Relaxed point defects in K2SnSe2 (P21/c)

Each is one defect in a periodic cell, named by the atoms that it adds and removes. Nearby atoms may have rearranged, and its site needn't be the most stable one. Unless it was free, the lattice is the bulk crystal's, which may come from another functional.

One Sn vacancy (K24Se24Sn11), relaxed in r2SCAN+rVV10:
59
Lattice="2.1859 8.212 -7.8397 8.3533 -16.424 7.7131 -10.5392 -16.424 0.1267" pbc="T T T"
Se 0.33 0.27 -6.072
Se 3.161 4.296 -5.697
Se -3.509 -4.027 -5.562
Sn -5.556 -13.578 -4.368
K -2.283 -6.68 -4.174
K 0.679 -2.233 -4.037
K 4.446 -1.118 -3.964
K 1.5 -6.022 -3.728
K 1.489 2.123 -3.734
Sn -2.909 -2.863 -3.171
Sn -2.958 -11.479 -2.88
K -5.975 -8.716 -2.807
Se 5.487 -3.715 -2.318
Se -1.035 -4.48 -2.182
Se -5.294 -12.052 -2.069
Se -2.608 -9.076 -2.131
Se -0.96 -12.735 -1.965
Se 2.081 -8.563 -1.782
Se 6.107 -7.806 -1.785
Se 2 -0.41 -1.713
Se -4.459 -15.962 -1.495
Sn 3.859 -6.941 -0.645
Sn -6.772 -15.23 -0.354
K -0.672 -18.358 -0.318
K 2.993 -18.972 -0.115
K -0.245 -10.132 -0.094
K -0.393 -1.984 -0.116
K 3.382 -11.006 0.012
K -3.625 -5.712 -0.026
K 3.346 -2.939 0.04
K 0.387 -22.692 0.14
K -3.333 -21.701 0.068
K 0.348 -6.35 0.055
K 0.694 -14.675 0.299
K -3.366 -13.461 0.265
Sn 6.667 -9.35 0.351
Se 4.845 -16.393 0.522
Sn -3.924 -17.536 0.611
Sn -3.629 -9.636 0.646
Se -1.996 -24.299 1.623
Se 4.47 -8.353 1.567
Se -6.205 -16.757 1.782
Se -2.03 -16.005 1.768
Se 0.702 -20.03 2.156
Se 5.017 -12.631 2.227
Se 0.938 -11.974 2.223
Se -5.363 -20.693 2.617
Sn 2.633 -21.587 3.128
Sn 2.78 -13.493 3.418
K -1.464 -26.908 3.629
K 6.034 -15.384 3.601
K -1.763 -18.464 3.843
K 2.254 -17.586 3.769
K -0.774 -22.429 3.998
K -4.152 -23.765 4.196
Sn 5.613 -11.159 4.377
Se 3.159 -20.346 5.472
Se 7.377 -12.822 5.467
Se -0.76 -24.92 5.883

As in place of one Se atom (AsK24Se23Sn12, charge -1), loosely relaxed in r2SCAN+rVV10:
60
Lattice="2.1859 8.212 -7.8397 10.5392 -8.212 -0.1267 -8.3533 -8.212 -7.7131" pbc="T T T"
Se -1.686 -0.437 -13.961
Se 2.352 -7.801 -13.907
Se -1.095 -4.475 -13.336
Sn 7.09 -5.383 -12.725
Sn -3.393 -5.293 -12.245
K 2.863 -2.127 -11.99
K 2.903 -10.336 -11.929
K -3.942 -1.049 -11.719
K -0.103 1.197 -11.651
K -0.007 -7.059 -11.647
K 3.843 -5.865 -11.589
Sn -0.56 -2.885 -11.225
As 7.425 -4.341 -10.306
Se 1.29 -12.625 -10.077
Se -2.85 -3.737 -10.132
Se 1.319 -4.425 -10.033
Se 1.289 3.653 -9.953
Se 4.253 -8.447 -9.641
Se 4.19 -0.365 -9.58
Se 8.308 0.304 -9.488
Se -2.265 -7.814 -9.375
Se -2.118 0.163 -9.262
Sn 6.185 -6.953 -8.378
Sn 6.039 1.194 -8.405
K 1.764 -10.009 -8.14
Sn -4.535 -7.007 -8.12
K 5.506 -11.074 -7.965
K 5.514 -2.969 -7.965
K 1.73 -1.87 -8.005
K 1.697 6.284 -8.031
K 5.496 5.243 -7.934
K -1.09 -13.418 -7.8
K -1.074 -5.198 -7.803
K 2.559 -14.458 -7.68
K 2.689 -6.259 -7.671
K -1.078 2.878 -7.741
K 2.641 1.892 -7.602
Sn -1.605 -9.382 -7.319
Sn 8.854 -1.181 -7.319
Sn -1.642 -1.289 -7.058
Se 6.632 -8.6 -6.181
Se 6.55 -0.333 -6.249
Se 0.201 -7.78 -6.13
Se 0.243 0.365 -5.967
Se 3.016 -11.837 -5.859
Se 3.066 -3.703 -5.654
Se 3.105 4.513 -5.672
Se 7.221 -4.48 -5.639
Se -3.27 -4.433 -5.579
Sn 4.93 -5.291 -4.526
K 0.516 -2.244 -4.021
K 4.309 -1.087 -3.965
K 4.444 -9.551 -3.932
K 8.333 -7.067 -3.923
K 1.517 -6.031 -3.74
K 1.573 2.223 -3.681
Sn 7.777 -2.889 -3.555
Sn -3.037 -3.145 -3.174
Se 5.513 -3.734 -2.409
Se 1.963 -0.337 -1.666

As in place of one Se atom (AsK24Se23Sn12, charge +1), loosely relaxed in r2SCAN+rVV10:
60
Lattice="2.1859 8.212 -7.8397 10.5392 -8.212 -0.1267 -8.3533 -8.212 -7.7131" pbc="T T T"
Se -1.712 -0.453 -13.984
Se 2.389 -7.79 -13.841
Se -1.125 -4.436 -13.296
Sn -3.318 2.712 -12.799
Sn -3.4 -5.236 -12.147
K 2.898 -2.183 -11.972
K 2.855 -10.343 -11.856
K -4.024 -1.071 -11.771
K 0.051 1.081 -11.747
K -0.019 -7.048 -11.642
K 3.884 -5.906 -11.519
Sn -0.528 -2.84 -11.228
As 7.478 -4.776 -10.274
Se 1.306 -4.423 -10.061
Se -2.821 -3.595 -10.082
Se 1.264 -12.655 -10.045
Se 1.238 3.664 -9.935
Se 4.267 -0.399 -9.621
Se -2.485 1.071 -9.591
Se 4.19 -8.498 -9.506
Se -2.285 -7.898 -9.411
Se 8.371 0.194 -9.448
Sn 6.105 1.159 -8.414
Sn -4.538 -7.069 -8.192
Sn 5.836 -6.966 -8.102
K 1.822 -1.909 -8.056
K 1.77 -10.127 -8.025
K 1.731 6.334 -7.974
K 5.539 -11.147 -7.947
K -1.101 -5.316 -7.896
K 5.521 -2.957 -7.914
K 5.465 5.209 -7.932
K -1.141 -13.472 -7.765
K 2.549 -14.447 -7.678
K 2.471 -6.236 -7.678
Sn -1.57 -0.786 -7.597
K 2.735 1.881 -7.624
K -0.901 3.186 -7.458
Sn -1.64 -9.457 -7.338
Sn 8.884 -1.186 -7.201
Se 6.812 -8.667 -6.285
Se 6.557 -0.331 -6.22
Se 0.184 -7.88 -6.13
Se 0.233 0.357 -6.083
Se 3.207 -11.845 -5.676
Se 3.026 -3.721 -5.655
Se 7.188 -4.489 -5.622
Se 3.048 4.479 -5.645
Se -3.117 -4.426 -5.549
Sn 4.886 -5.322 -4.568
K 0.507 -2.25 -4.056
K 4.498 -9.285 -4.043
K 4.321 -1.165 -3.966
K 8.317 -7.038 -3.901
K 1.503 -6.06 -3.749
K 1.56 2.213 -3.674
Sn 7.723 -2.917 -3.489
Sn -3.042 -3.26 -3.114
Se 5.459 -3.85 -2.403
Se 1.939 -0.36 -1.709

As in place of one Se atom (AsK24Se23Sn12, atomic moments summing to 0.5 μB), relaxed in r2SCAN+rVV10:
60
Lattice="2.1859 8.212 -7.8397 10.5392 -8.212 -0.1267 -8.3533 -8.212 -7.7131" pbc="T T T"
Se 2.364 -7.804 -13.911
Se -1.11 -4.485 -13.349
Sn 7.07 -5.321 -12.543
Sn -3.395 -5.309 -12.242
K 2.866 -2.157 -11.967
K 2.898 -10.353 -11.941
K -0.009 -7.052 -11.65
K -3.931 -1.121 -11.739
K -0.021 1.102 -11.71
K 3.742 -5.924 -11.604
Sn -0.562 -2.911 -11.24
As 7.423 -4.156 -10.171
Se 1.289 -12.625 -10.071
Se -2.84 -3.764 -10.121
Se 1.305 -4.44 -10.019
Se 1.252 3.7 -9.965
Se 4.27 -8.48 -9.639
Se 4.181 -0.352 -9.589
Se 8.343 0.249 -9.486
Se -2.231 -7.868 -9.394
Se -2.072 0.191 -9.35
Sn 6.208 -6.992 -8.477
Sn 6.069 1.207 -8.457
Sn -4.502 -7.037 -8.23
K 1.777 -10.045 -8.107
K 5.518 -11.123 -7.967
K 1.728 -1.895 -8.013
K 1.712 6.312 -8.001
K 5.437 -2.899 -7.865
K 5.481 5.23 -7.942
K -1.096 -13.444 -7.804
K -1.085 -5.239 -7.803
K 2.593 -14.474 -7.691
K 2.696 -6.275 -7.663
K -1.078 2.902 -7.665
K 2.641 1.873 -7.611
Sn -1.629 -9.417 -7.291
Sn 8.843 -1.194 -7.269
Sn -1.652 -1.253 -7.125
Se 6.601 -8.535 -6.261
Se 6.547 -0.273 -6.256
Se -3.911 -8.627 -6.159
Se 0.212 -7.819 -6.132
Se 0.211 0.346 -5.995
Se 3.064 -11.882 -5.802
Se 3.094 4.481 -5.689
Se 7.168 -4.48 -5.627
Se 3.046 -3.726 -5.63
Se -3.309 -4.484 -5.527
Sn 4.908 -5.285 -4.452
K 4.417 -9.431 -3.975
K 0.56 -2.228 -4.042
K 4.325 -1.097 -3.987
K 8.314 -7.036 -3.937
K 1.5 -6.032 -3.753
K 1.553 2.215 -3.707
Sn 7.784 -2.88 -3.563
Sn -3.024 -3.226 -3.187
Se 5.528 -3.702 -2.382
Se 1.966 -0.358 -1.709

Cu in place of one Sn atom (CuK24Se24Sn11, charge -1), loosely relaxed in r2SCAN+rVV10:
60
Lattice="2.1859 8.212 -7.8397 10.5392 -8.212 -0.1267 -8.3533 -8.212 -7.7131" pbc="T T T"
Se 2.363 -7.852 -13.976
Se -1.117 -4.532 -13.322
Sn 7.138 -5.332 -12.34
Sn -3.384 -5.335 -12.179
K 2.805 -10.461 -12.007
K 2.889 -2.201 -11.936
K -3.963 -1.151 -11.739
K 0.038 1.107 -11.674
K 0.065 -7.083 -11.628
K 3.757 -6.071 -11.586
Sn -0.523 -2.931 -11.224
Se 7.584 -3.735 -10.227
Se -2.794 -3.766 -10.088
Se 1.253 -12.715 -9.984
Se 1.368 -4.469 -9.973
Se 1.218 3.754 -10.007
Se 4.133 -8.655 -9.761
Se 4.129 -0.321 -9.586
Se -2.066 0.113 -9.461
Se -2.192 -7.826 -9.387
Cu 6.197 -8.114 -8.798
Sn 5.986 1.273 -8.451
Sn -4.478 -7.007 -8.279
K 1.81 -10.126 -8.066
K 1.599 -1.846 -8.024
K 1.722 6.266 -8.003
K 5.521 -11.137 -7.895
K 9.057 -5.472 -7.909
K 5.447 -2.831 -7.88
K 5.473 5.254 -7.845
K 2.625 -14.514 -7.656
K -1.106 -13.45 -7.748
K -1.005 -5.227 -7.747
K 2.507 1.941 -7.669
K 3.091 -6.462 -7.596
Sn 8.815 -1.147 -7.42
Sn -1.608 -9.382 -7.271
Sn -1.848 -1.098 -7.118
Se 6.45 -8.121 -6.403
Se 6.565 -0.225 -6.289
Se -3.893 -8.542 -6.158
Se 0.288 -7.835 -6.126
Se 0.167 0.425 -6.013
Se 3.101 -11.965 -5.69
Se 3.078 -3.714 -5.669
Se 3.111 4.439 -5.662
Se -3.307 -4.454 -5.457
Se 7.195 -4.277 -5.502
Sn 4.954 -5.203 -4.386
K 4.412 -9.297 -4.089
K 0.623 -2.154 -4.094
K 8.281 -7.03 -3.993
K 4.383 -1.09 -3.998
K 1.506 -5.975 -3.759
K 1.526 2.202 -3.705
Sn -2.819 -2.897 -3.328
Sn 7.785 -2.828 -3.327
Se 5.485 -3.634 -2.258
Se 6.078 -7.809 -1.708
Se 2.003 -0.377 -1.709

Cu in place of one Sn atom (CuK24Se24Sn11, charge +1), loosely relaxed in r2SCAN+rVV10:
60
Lattice="2.1859 8.212 -7.8397 10.5392 -8.212 -0.1267 -8.3533 -8.212 -7.7131" pbc="T T T"
Se 2.346 -7.777 -13.882
Se -1.151 -4.092 -13.145
Sn -3.471 -5.359 -12.549
Sn 7.057 -5.293 -12.431
K 2.788 -10.428 -12.005
K 2.744 -2.105 -11.954
K -4.064 -1.145 -11.979
K -0.069 1.23 -11.741
K -0.016 -6.972 -11.621
K 3.671 -5.93 -11.563
Sn -1.111 -3.09 -10.737
Se 7.659 -3.862 -10.243
Se -3.323 -4.188 -10.075
Se 1.229 3.738 -10.103
Se 1.281 -12.664 -9.931
Se 1.046 -4.179 -9.866
Se 4.29 -8.532 -9.805
Se 4.219 -0.306 -9.63
Se -1.807 -0.767 -9.492
Se -2.253 -7.741 -9.401
Cu 6.413 -8.38 -8.908
Sn 6.019 1.312 -8.47
Sn -4.512 -6.993 -8.162
K 1.835 -10.049 -8.107
K 1.628 6.323 -8.094
K 5.422 5.316 -7.965
K 5.327 -11.145 -7.898
K 8.979 -5.72 -7.915
K 5.618 -2.754 -7.878
K 1.817 -1.749 -7.901
K 2.5 1.959 -7.76
K -1.132 -13.39 -7.678
K 2.59 -14.481 -7.612
K -1.095 -5.295 -7.591
K 3.134 -6.499 -7.49
Sn -1.585 -9.377 -7.408
Sn 8.842 -1.085 -7.373
Sn -1.595 -1.386 -6.71
Se 6.794 -8.121 -6.618
Se 6.61 -0.109 -6.262
Se 0.282 -7.837 -6.161
Se -3.818 -8.632 -6.15
Se 0.263 0.385 -5.975
Se 3.02 4.478 -5.8
Se 3.196 -3.726 -5.715
Se 3.021 -11.859 -5.63
Se -3.417 -4.383 -5.56
Se 7.312 -4.214 -5.494
Sn 5.061 -5.198 -4.441
K 4.539 -9.305 -4.061
K 0.802 -2.206 -4.01
K 4.427 -1.095 -3.998
K 8.339 -6.956 -3.932
K 1.564 -5.988 -3.817
K 1.558 2.272 -3.666
Sn -2.794 -2.924 -3.386
Sn 7.801 -2.795 -3.26
Se 5.485 -3.679 -2.272
Se 6.129 -7.764 -1.686
Se 1.993 -0.302 -1.695

Cu in place of one Sn atom (CuK24Se24Sn11, atomic moments summing to 0.7 μB), loosely relaxed in r2SCAN+rVV10:
60
Lattice="2.1859 8.212 -7.8397 10.5392 -8.212 -0.1267 -8.3533 -8.212 -7.7131" pbc="T T T"
Se 2.345 -7.823 -13.95
Se -1.129 -4.475 -13.343
Sn -3.426 -5.376 -12.355
Sn 7.053 -5.352 -12.41
K 2.84 -10.401 -12.005
K 2.801 -2.146 -11.94
K -3.948 -1.181 -11.797
K -0.047 1.141 -11.676
K -0.007 -7.046 -11.649
K 3.66 -5.955 -11.619
Sn -0.677 -2.938 -11.152
Se 7.546 -3.9 -10.204
Se -2.944 -3.904 -10.144
Se 1.291 -12.59 -9.979
Se 1.267 -4.407 -9.963
Se 1.176 3.716 -10.015
Se 4.238 -8.481 -9.705
Se 4.159 -0.314 -9.614
Se -2.224 -7.808 -9.378
Se -1.926 -0.225 -9.325
Cu 6.339 -8.161 -8.779
Sn 6 1.262 -8.432
Sn -4.493 -7.016 -8.203
K 1.833 -10.033 -8.044
K 1.698 -1.823 -8
K 1.675 6.281 -8.042
K 5.496 -11.158 -7.906
K 9.108 -5.601 -7.924
K 5.484 -2.824 -7.899
K 5.476 5.272 -7.914
K -1.097 -13.4 -7.766
K 2.593 -14.489 -7.653
K 2.879 -6.299 -7.654
K -1.09 -5.206 -7.715
K 2.515 1.939 -7.686
Sn 8.823 -1.136 -7.411
Sn -1.6 -9.372 -7.298
Sn -1.618 -1.285 -6.857
Se 6.655 -8.235 -6.425
Se 6.564 -0.25 -6.284
Se -3.877 -8.606 -6.132
Se 0.249 -7.792 -6.115
Se 0.25 0.402 -5.928
Se 3.061 -11.916 -5.686
Se 3.108 -3.682 -5.675
Se 3.088 4.471 -5.732
Se 7.247 -4.303 -5.558
Se -3.383 -4.458 -5.466
Sn 4.982 -5.198 -4.46
K 4.455 -9.343 -4.043
K 0.674 -2.193 -4.015
K 4.354 -1.047 -3.994
K 8.335 -6.949 -3.924
K 1.525 -5.971 -3.769
K 1.594 2.29 -3.63
Sn 7.787 -2.783 -3.406
Sn -2.873 -2.959 -3.296
Se 5.5 -3.646 -2.334
Se 6.095 -7.799 -1.704
Se 1.982 -0.333 -1.684

P in place of one Se atom (K24PSe23Sn12, charge -1), relaxed in r2SCAN+rVV10:
60
Lattice="2.1859 8.212 -7.8397 10.5392 -8.212 -0.1267 -8.3533 -8.212 -7.7131" pbc="T T T"
Se -1.691 -0.455 -13.98
Se 2.36 -7.823 -13.939
Se -1.108 -4.49 -13.352
Sn 7.136 -5.29 -12.457
Sn -3.41 -5.312 -12.281
K 2.864 -10.368 -11.954
K 2.838 -2.126 -11.963
K -0.005 -7.076 -11.668
K -3.954 -1.079 -11.736
K -0.1 1.215 -11.674
K 3.772 -5.924 -11.623
Sn -0.594 -2.917 -11.222
P 7.636 -4.062 -10.287
Se -2.886 -3.785 -10.14
Se 1.3 -12.657 -10.032
Se 1.297 -4.441 -10.03
Se 1.321 3.666 -9.974
Se 4.22 -8.498 -9.651
Se 4.182 -0.38 -9.556
Se 8.286 0.387 -9.496
Se -2.246 -7.824 -9.393
Se -2.148 0.18 -9.317
Sn 6.14 -6.976 -8.442
Sn 6.011 1.188 -8.361
Sn -4.503 -7.028 -8.157
K 1.785 -10.057 -8.084
K 1.71 6.286 -8.059
K 5.561 -3.022 -7.996
K 1.73 -1.892 -7.993
K 5.49 -11.106 -7.94
K 5.456 5.222 -7.94
K -1.074 -13.409 -7.785
K -1.092 -5.205 -7.792
K -1.11 2.922 -7.788
K 2.68 -6.281 -7.674
K 2.632 -14.465 -7.617
K 2.602 1.896 -7.621
Sn 8.867 -1.184 -7.405
Sn -1.606 -9.397 -7.329
Sn -1.688 -1.256 -7.087
Se 6.581 -0.384 -6.261
Se 6.565 -8.522 -6.237
Se 0.198 -7.797 -6.134
Se 0.2 0.366 -6.001
Se 3.031 -11.853 -5.754
Se 3.078 -3.722 -5.66
Se 3.081 4.499 -5.679
Se 7.242 -4.47 -5.587
Se -3.277 -4.412 -5.563
Sn 4.941 -5.283 -4.488
K 0.544 -2.245 -4.038
K 4.325 -1.096 -3.99
K 4.445 -9.508 -3.914
K 8.334 -7.095 -3.916
K 1.528 -6.053 -3.743
K 1.547 2.209 -3.695
Sn 7.789 -2.892 -3.491
Sn -2.937 -3.036 -3.217
Se 5.502 -3.709 -2.374
Se 1.982 -0.342 -1.694

P in place of one Se atom (K24PSe23Sn12, charge +1), loosely relaxed in r2SCAN+rVV10:
60
Lattice="2.1859 8.212 -7.8397 10.5392 -8.212 -0.1267 -8.3533 -8.212 -7.7131" pbc="T T T"
Se -1.714 -0.454 -13.999
Se 2.387 -7.8 -13.843
Se -1.132 -4.435 -13.291
Sn 7.209 -5.486 -12.833
Sn -3.403 -5.223 -12.125
K 2.9 -2.178 -11.968
K 2.852 -10.35 -11.854
K -4.031 -1.064 -11.788
K 0.061 1.066 -11.757
K -0.022 -7.049 -11.647
K 3.856 -5.913 -11.525
Sn -0.526 -2.839 -11.228
P 7.55 -4.815 -10.27
Se 1.299 -4.422 -10.054
Se -2.821 -3.565 -10.072
Se 1.268 -12.659 -10.028
Se 1.234 3.647 -9.931
Se 4.276 -0.397 -9.627
Se -2.498 1.138 -9.633
Se 4.193 -8.5 -9.508
Se -2.292 -7.889 -9.426
Se 8.375 0.223 -9.447
Sn 6.102 1.17 -8.412
Sn -4.545 -7.077 -8.211
Sn 5.833 -6.948 -8.127
K 1.84 -1.91 -8.053
K 1.781 -10.133 -8.011
K 5.562 -2.98 -7.966
K 1.726 6.321 -7.979
K 5.535 -11.159 -7.931
K -1.118 -5.314 -7.888
K 5.456 5.203 -7.93
K -1.136 -13.465 -7.753
K 2.565 -14.453 -7.661
K 2.468 -6.237 -7.68
K 9.622 -5.018 -7.585
Sn -1.561 -0.761 -7.633
K 2.735 1.879 -7.625
Sn -1.644 -9.455 -7.356
Sn 8.884 -1.186 -7.22
Se 6.822 -8.645 -6.315
Se 6.557 -0.34 -6.232
Se 0.182 -7.884 -6.142
Se 0.233 0.354 -6.093
Se 3.205 -11.848 -5.652
Se 3.03 -3.725 -5.659
Se 7.197 -4.462 -5.61
Se 3.043 4.474 -5.639
Se -3.136 -4.433 -5.525
Sn 4.897 -5.311 -4.567
K 0.488 -2.262 -4.065
K 4.529 -9.301 -4.034
K 4.319 -1.173 -3.975
K 8.317 -7.026 -3.905
K 1.51 -6.065 -3.757
K 1.553 2.206 -3.674
Sn 7.723 -2.913 -3.458
Sn -3.084 -3.308 -3.071
Se 5.454 -3.848 -2.39
Se 1.93 -0.375 -1.721

P in place of one Se atom (K48PSe47Sn24, atomic moments summing to 0.5 μB), relaxed in r2SCAN+rVV10:
120
Lattice="0 16.424 0 12.7251 8.212 -7.9664 -6.1673 8.212 -15.5528" pbc="T T T"
Se 4.569 16.797 -21.77
Se 4.557 25.005 -21.779
K 5.047 14.242 -19.77
K 5.025 22.459 -19.771
K 2.176 17.554 -19.52
K 2.174 25.767 -19.525
K 5.916 18.629 -19.427
K 5.899 26.83 -19.432
Sn 1.614 13.516 -19.032
Sn 1.611 21.723 -19.024
Se -0.669 12.675 -17.922
Se 3.476 20.164 -17.853
Se -0.674 20.881 -17.919
Se 3.48 28.386 -17.857
Se 6.386 16.079 -17.434
Se 6.358 24.282 -17.426
Se -0.033 16.778 -17.237
Se -0.025 24.983 -17.241
Sn 8.267 17.619 -16.257
Sn 8.22 25.834 -16.245
Sn -2.31 17.623 -16.12
Sn -2.305 25.836 -16.134
K 3.95 14.524 -15.86
K 3.945 22.721 -15.852
K 7.663 13.46 -15.755
K 7.668 21.659 -15.762
K -2.883 13.46 -15.654
K 1.091 11.183 -15.627
K 1.081 19.399 -15.608
K -2.872 21.66 -15.626
K 4.818 18.336 -15.502
K 4.799 26.556 -15.502
K -5.728 10.128 -15.384
K -5.735 18.343 -15.374
Sn 0.515 15.223 -15.114
Sn 0.514 23.442 -15.108
Se 8.78 16.073 -14.115
Se 8.769 24.283 -14.123
Se -1.768 16.062 -13.997
Se -1.772 24.287 -14.006
Se 2.371 16.789 -13.935
Se 2.374 25.002 -13.934
Se 5.262 12.692 -13.506
Se 5.271 20.894 -13.506
Se 9.41 11.973 -13.443
Se -5.292 12.703 -13.416
Se 9.422 20.181 -13.437
Se -5.262 20.9 -13.38
Se -1.096 11.994 -13.342
Se -1.118 20.177 -13.313
Sn 7.127 11.13 -12.336
Sn 7.137 19.341 -12.334
Sn -3.378 11.312 -12.152
Sn -3.403 19.334 -12.208
K 2.787 14.217 -11.945
K 2.847 22.444 -11.932
K 6.56 15.3 -11.847
K 10.528 17.554 -11.807
K 6.575 23.507 -11.84
K 10.52 25.767 -11.818
K -3.954 7.084 -11.71
K -0.03 9.344 -11.701
K -3.968 15.29 -11.693
K -0.02 17.556 -11.683
K 3.726 10.394 -11.589
K 3.71 18.615 -11.588
Sn 9.963 13.515 -11.314
Sn 9.961 21.728 -11.309
Sn -0.575 21.726 -11.185
Sn -0.672 13.362 -11.079
Se 7.676 12.678 -10.211
Se 7.675 20.887 -10.205
Se 11.825 11.951 -10.145
P -2.863 12.63 -10.059
Se 11.825 20.168 -10.138
Se -2.86 20.882 -10.081
Se 1.317 11.925 -9.99
Se 1.285 20.164 -10.012
Se 4.189 7.843 -9.586
Se 4.174 16.052 -9.596
Se 8.331 8.56 -9.519
Se 8.318 16.775 -9.524
Se -2.18 8.542 -9.393
Se -2.225 16.786 -9.395
Sn 6.048 9.408 -8.417
Sn 6.032 17.621 -8.424
K 12.274 14.531 -8.174
K 12.298 22.725 -8.141
K 1.76 6.297 -8.018
K 1.756 14.508 -8.009
K 9.431 11.192 -7.899
K 5.478 13.448 -7.916
K 9.429 19.402 -7.898
K 5.483 21.658 -7.911
K -1.108 19.404 -7.763
K -1.096 11.17 -7.739
K 2.614 18.334 -7.668
K 2.637 10.103 -7.636
Sn 8.878 7.017 -7.387
Sn 8.863 15.23 -7.393
Sn -1.68 15.228 -7.275
Sn -1.665 7.008 -7.246
Se 6.593 7.862 -6.286
Se 6.581 16.079 -6.291
Se 0.203 8.564 -6.079
Se 0.188 16.785 -6.099
Se 3.09 4.467 -5.67
Se 3.087 12.683 -5.666
Se 7.235 11.965 -5.6
Se 7.237 20.176 -5.602
Sn 4.95 11.124 -4.495
Sn 4.953 19.336 -4.495
K 0.669 6.013 -4.092
K 0.659 14.235 -4.094
K 4.387 7.085 -4.002
K 4.387 15.294 -3.999
K 1.522 18.612 -3.756
K 1.522 10.409 -3.748
Se 1.996 7.857 -1.753
Se 1.999 16.062 -1.749

Ag in place of one Sn atom (AgK24Se24Sn11, charge -1), relaxed in r2SCAN+rVV10:
60
Lattice="2.1859 8.212 -7.8397 10.5392 -8.212 -0.1267 -8.3533 -8.212 -7.7131" pbc="T T T"
Se 2.332 -7.827 -14.009
Se -1.152 -4.581 -13.392
Sn 7.084 -5.326 -12.428
Sn -3.421 -5.362 -12.294
K 2.765 -10.432 -12.057
K 2.838 -2.138 -11.942
K -3.943 -1.161 -11.758
K 3.683 -5.988 -11.651
K -0.002 1.149 -11.676
K 0.03 -7.072 -11.636
Sn -0.588 -2.922 -11.277
Se 7.595 -3.88 -10.231
Se -2.859 -3.832 -10.161
Se 1.233 3.753 -10.054
Se 1.316 -4.416 -9.99
Se 1.261 -12.615 -9.948
Se 4.056 -8.554 -9.832
Se 4.108 -0.3 -9.582
Se -2.241 -7.788 -9.372
Se -1.611 -0.305 -9.258
Ag 6.365 -8.011 -8.924
Sn 5.941 1.283 -8.374
Sn -4.5 -7.002 -8.179
K 1.82 -10.044 -8.063
K 1.518 -1.757 -8.064
K 1.689 6.274 -8.027
K 5.538 -11.031 -7.919
K 9 -5.645 -7.865
K 5.435 -2.833 -7.93
K 5.452 5.258 -7.867
K -1.11 -13.397 -7.763
K -1.037 -5.182 -7.762
K 2.957 -6.365 -7.671
K 2.457 1.955 -7.661
K 2.601 -14.473 -7.642
Sn 8.804 -1.128 -7.479
Sn -1.595 -9.373 -7.308
Sn -1.703 -1.178 -6.729
Se 6.595 -8.133 -6.255
Se 6.561 -0.285 -6.282
Se -3.865 -8.604 -6.129
Se 0.259 -7.79 -6.144
Se 0.24 0.486 -5.818
Se 3.092 -11.884 -5.702
Se 3.084 -3.679 -5.718
Se 3.081 4.484 -5.695
Se -3.356 -4.446 -5.51
Se 7.245 -4.212 -5.513
Sn 4.976 -5.171 -4.468
K 4.448 -9.317 -4.024
K 0.707 -2.159 -4.028
K 4.339 -1.044 -4.004
K 8.319 -6.921 -3.858
K 1.535 -5.969 -3.78
K 1.6 2.307 -3.585
Sn -2.831 -2.929 -3.351
Sn 7.751 -2.771 -3.305
Se 5.445 -3.632 -2.296
Se 6.023 -7.732 -1.699
Se 1.989 -0.334 -1.651

Ag in place of one Sn atom (AgK24Se24Sn11, charge +1), loosely relaxed in r2SCAN+rVV10:
60
Lattice="2.1859 8.212 -7.8397 10.5392 -8.212 -0.1267 -8.3533 -8.212 -7.7131" pbc="T T T"
Se 2.342 -7.91 -13.961
Se -1.691 -0.435 -13.976
Se -1.125 -4.574 -13.388
Sn 7.248 -5.324 -12.551
Sn -3.412 -5.398 -12.303
K 2.794 -10.477 -12.009
K 2.859 -2.207 -11.94
K -3.908 -1.194 -11.675
K -0.033 1.206 -11.733
K 0.021 -7.098 -11.641
K 3.754 -6.047 -11.615
Sn -0.58 -2.994 -11.282
Se 7.616 -4.001 -10.235
Se -2.83 -3.901 -10.147
Se 1.31 -4.454 -9.995
Se 1.281 3.719 -10.023
Se 1.328 -12.665 -9.863
Se 4.082 -8.614 -9.725
Se 4.071 -0.303 -9.572
Se 8.136 0.443 -9.55
Se -2.248 -7.935 -9.384
Se -1.788 -0.109 -9.196
Ag 6.262 -7.806 -8.746
K 1.336 -1.668 -8.251
Sn 5.924 1.243 -8.306
Sn -4.485 -7.065 -8.21
K 5.481 -2.81 -8.115
K -5.08 -3.034 -7.964
K 1.761 6.257 -7.992
K 1.849 -10.079 -7.948
K 5.493 5.197 -7.926
K -1.084 -5.356 -7.825
K -1.186 2.838 -7.824
K -1.071 -13.519 -7.695
K 2.8 -6.396 -7.737
K 2.642 -14.595 -7.595
K 2.497 1.91 -7.609
Sn 8.848 -1.176 -7.527
Sn -1.601 -9.454 -7.273
Sn -2.203 -0.716 -6.707
Se 6.597 -0.378 -6.29
Se 0.213 -7.856 -6.105
Se 5.609 -7.099 -5.985
Se 3.219 -3.721 -5.808
Se 0.05 0.355 -5.833
Se 3.142 -11.981 -5.699
Se 3.097 4.444 -5.668
Se -3.21 -4.203 -5.532
Se 7.684 -3.872 -5.544
Sn 5.372 -4.798 -4.967
K 4.396 -9.463 -3.972
K 0.696 -2.234 -4.001
K 4.393 -1.076 -3.997
K 8.222 -6.872 -3.779
K 1.65 -6.025 -3.776
K 1.568 2.227 -3.623
Sn -2.824 -2.915 -3.177
Sn 7.848 -2.752 -3.032
Se 5.486 -4.015 -2.507
Se 2.029 -0.393 -1.712
